Relaxed structures: I-42d ZnSnAs2(110) on C2/m BiSe2(100)

2 cells of ZnSnAs2(110) on 2 of BiSe2(100), with [1-10] along [010]; the film is strained by +3.7% and +0.6% in the plane and −1.4% along its normal. The learned potential PET-MAD placed the film on the substrate, for up to three pairs of terminations. DFT then relaxed up to 6 Å on each side of the interface, with the rest of the substrate held and the rest of the film rigid, and the same atoms of each slab alone.

The interface (44 As, 32 Bi, 64 Se, 22 Sn and 22 Zn atoms), relaxed in r2SCAN+rVV10:
184
Lattice="8.3243 0 0 0 12.1382 0 0 0 64" pbc="T T F"
Se 0.021 0.497 7.778
Se 4.183 0.497 7.778
Bi 1.554 4.266 8.515
Bi 5.716 4.266 8.515
Se 2.446 6.601 8.986
Se 6.608 6.601 8.986
Bi 2.107 12.075 9.567
Bi 6.269 12.075 9.567
Se 0.016 9.944 9.737
Se 4.178 9.944 9.737
Se 3.591 4.073 10.387
Se 7.753 4.073 10.387
Se 0.013 1.92 11.377
Se 4.176 1.92 11.377
Se 0.012 8.915 11.887
Se 4.174 8.915 11.887
Bi 2.103 6.903 12.267
Bi 6.265 6.903 12.267
Se 2.044 11.706 12.967
Se 6.206 11.706 12.967
Bi 2.081 2.245 13.506
Bi 6.243 2.245 13.506
Se 0 5.174 13.657
Se 4.162 5.174 13.657
Se 2.081 8.134 14.739
Se 6.243 8.134 14.739
Bi 0 11.063 14.89
Bi 4.162 11.063 14.89
Se 0 1.593 15.461
Se 4.162 1.593 15.461
Bi 0 6.488 16.049
Bi 4.162 6.488 16.049
Se 2.081 4.425 16.389
Se 6.243 4.425 16.389
Se 2.081 11.265 17.043
Se 6.243 11.265 17.043
Se 2.081 9.092 18.009
Se 6.243 9.092 18.009
Se 2.081 3.793 18.663
Se 6.243 3.793 18.663
Bi 0 1.731 19.002
Bi 4.162 1.731 19.002
Se 0 6.626 19.591
Se 4.162 6.626 19.591
Bi 0 9.294 20.162
Bi 4.162 9.294 20.162
Se 2.081 0.084 20.313
Se 6.243 0.084 20.313
Se 0 3.045 21.394
Se 4.162 3.045 21.394
Bi 2.081 5.973 21.545
Bi 6.243 5.973 21.545
Se 2.081 8.642 22.116
Se 6.243 8.642 22.116
Bi 2.081 1.398 22.704
Bi 6.243 1.398 22.704
Se 0 11.474 23.044
Se 4.162 11.474 23.044
Se 0 6.176 23.698
Se 4.162 6.176 23.698
Se 0 4.003 24.664
Se 4.162 4.003 24.664
Se 0 10.842 25.318
Se 4.162 10.842 25.318
Bi 2.081 8.78 25.658
Bi 6.243 8.78 25.658
Se 2.081 1.536 26.246
Se 6.243 1.536 26.246
Bi 2.081 4.205 26.817
Bi 6.243 4.205 26.817
Se 0 7.133 26.968
Se 4.162 7.133 26.968
Se 2.081 10.094 28.049
Se 6.243 10.094 28.049
Bi 0 0.884 28.2
Bi 4.162 0.884 28.2
Se 4.106 3.572 28.752
Se 8.264 3.57 28.756
Bi 0.123 8.398 29.339
Bi 4.296 8.405 29.32
Se 2.118 6.458 30.148
Se 6.274 6.481 30.208
Se 2.024 1.239 30.347
Se 6.182 1.247 30.342
Se 1.38 11.33 31.401
Se 5.536 11.326 31.368
Se 2.832 7.738 32.118
Se 7.026 7.808 32.167
Bi 4.885 5.78 33.115
Bi 3.637 0.126 33.169
Bi 0.808 5.82 33.164
Bi 7.77 12.11 33.246
Se 2.909 3.829 33.543
Se 7.067 3.798 33.485
Se 4.183 9.738 33.952
Se 0.052 9.676 34.056
As 0.998 1.113 35.521
As 4.993 0.993 35.608
Zn 3.107 2.617 35.671
Sn 7.088 2.563 35.744
As 0.735 6.897 35.747
As 5.092 7.05 35.662
Sn 2.828 8.505 35.778
Zn 7.142 8.491 35.796
As 2.838 4.013 37.647
As 6.918 10.114 37.606
Sn 0.793 11.603 37.604
Zn 4.952 11.642 37.579
Zn 0.886 5.495 37.733
Sn 5.016 5.473 37.75
As 2.977 10.137 37.816
As 7.217 4.045 37.881
As 5.099 0.966 39.6
As 0.934 7.076 39.63
Sn 2.923 2.453 39.747
Zn 2.905 8.576 39.732
Sn 7.072 8.576 39.727
As 0.737 0.962 39.795
Zn 7.084 2.448 39.759
As 4.892 7.079 39.831
As 6.98 4.02 41.667
As 2.817 10.089 41.667
Sn 0.835 5.526 41.762
Zn 5.002 5.534 41.765
Zn 0.84 11.603 41.765
Sn 4.997 11.595 41.762
As 3.019 4.032 41.858
As 7.181 10.102 41.858
As 0.937 0.997 43.706
As 5.099 7.066 43.706
Zn 2.92 2.499 43.799
Sn 7.078 2.489 43.805
Sn 2.916 8.558 43.805
Zn 7.083 8.569 43.799
As 4.899 0.987 43.898
As 0.736 7.056 43.898
As 2.817 4.02 45.745
As 6.98 10.089 45.745
Zn 0.84 5.534 45.843
Sn 4.997 5.526 45.84
Sn 0.835 11.595 45.84
Zn 5.002 11.603 45.843
As 7.181 4.032 45.936
As 3.019 10.102 45.936
As 5.099 0.997 47.785
As 0.937 7.066 47.785
Sn 2.916 2.489 47.884
Zn 7.083 2.499 47.877
Zn 2.92 8.569 47.877
Sn 7.078 8.558 47.884
As 0.736 0.987 47.977
As 4.899 7.056 47.977
As 6.98 4.02 49.823
As 2.817 10.089 49.823
Sn 0.835 5.526 49.918
Zn 5.002 5.534 49.921
Zn 0.84 11.603 49.921
Sn 4.997 11.595 49.918
As 3.019 4.032 50.014
As 7.181 10.102 50.014
As 0.944 0.977 51.847
As 5.106 7.046 51.847
Zn 2.918 2.489 51.933
Zn 7.08 8.558 51.933
Sn 7.093 2.488 51.956
Sn 2.931 8.557 51.956
As 4.907 0.982 52.068
As 0.745 7.051 52.068
As 2.784 4.063 53.874
As 6.946 10.133 53.874
Sn 4.997 5.506 54.009
Sn 0.835 11.575 54.009
As 7.204 4.05 54.083
Zn 0.836 5.616 54.116
As 3.042 10.12 54.083
Zn 4.998 11.685 54.116
Zn 7.011 2.111 55.542
Zn 2.849 8.18 55.542
Sn 3 2.097 55.557
Sn 7.162 8.166 55.557
As 5.079 0.828 56.236
As 0.773 0.893 56.194
As 0.917 6.897 56.236
As 4.935 6.962 56.194

The strained slab of I-42d ZnSnAs2(110) alone (44 As, 22 Sn and 22 Zn atoms), relaxed in r2SCAN+rVV10:
88
Lattice="8.3243 0 0 0 12.1382 0 0 0 34.56" pbc="T T F"
As 4.937 0.827 6.868
As 0.93 0.885 6.937
As 0.774 6.896 6.868
As 5.092 6.954 6.937
Zn 3 2.077 7.604
Sn 7.02 2.081 7.582
Sn 2.858 8.15 7.582
Zn 7.162 8.146 7.604
As 2.808 4.036 9.034
Zn 0.879 5.629 9.006
As 6.97 10.105 9.034
Zn 5.042 11.698 9.006
Sn 5.013 5.495 9.116
Sn 0.85 11.564 9.116
As 7.243 4.078 9.226
As 3.081 10.147 9.226
As 5.103 0.989 11.053
As 0.941 7.058 11.053
Sn 2.917 2.489 11.173
Zn 7.104 2.483 11.176
Zn 2.942 8.552 11.176
Sn 7.079 8.558 11.172
As 0.749 0.972 11.263
As 4.912 7.041 11.263
As 6.99 4.019 13.104
As 2.828 10.088 13.104
Sn 0.845 5.526 13.199
Zn 5.013 5.533 13.202
Zn 0.85 11.602 13.202
Sn 5.007 11.595 13.199
As 3.029 4.032 13.295
As 7.191 10.101 13.295
As 0.947 0.996 15.143
As 5.109 7.065 15.143
Zn 2.931 2.499 15.236
Sn 7.088 2.488 15.242
Sn 2.926 8.557 15.242
Zn 7.093 8.568 15.236
As 4.909 0.986 15.335
As 0.747 7.055 15.335
As 2.828 4.019 17.182
As 6.99 10.088 17.182
Zn 0.85 5.533 17.28
Sn 5.007 5.526 17.277
Sn 0.845 11.595 17.277
Zn 5.013 11.602 17.28
As 7.191 4.032 17.373
As 3.029 10.101 17.373
As 5.109 0.996 19.222
As 0.947 7.065 19.222
Sn 2.926 2.488 19.321
Zn 7.093 2.499 19.314
Zn 2.931 8.568 19.314
Sn 7.088 8.557 19.321
As 0.747 0.986 19.414
As 4.909 7.055 19.414
As 6.99 4.019 21.26
As 2.828 10.088 21.26
Sn 0.845 5.526 21.355
Zn 5.013 5.533 21.358
Zn 0.85 11.602 21.358
Sn 5.007 11.595 21.355
As 3.029 4.032 21.451
As 7.191 10.101 21.451
As 0.954 0.976 23.284
As 5.116 7.045 23.284
Zn 2.928 2.488 23.37
Sn 7.103 2.487 23.393
Sn 2.941 8.556 23.393
Zn 7.091 8.557 23.37
As 4.918 0.981 23.505
As 0.755 7.05 23.505
As 2.794 4.063 25.311
As 6.956 10.132 25.311
Sn 5.007 5.506 25.446
Sn 0.845 11.575 25.446
As 7.214 4.05 25.52
As 3.052 10.119 25.52
Zn 0.847 5.615 25.553
Zn 5.009 11.684 25.553
Sn 3.01 2.096 26.994
Zn 7.021 2.11 26.979
Zn 2.859 8.179 26.979
Sn 7.172 8.165 26.994
As 0.783 0.893 27.631
As 4.946 6.962 27.631
As 5.089 0.827 27.673
As 0.927 6.896 27.673
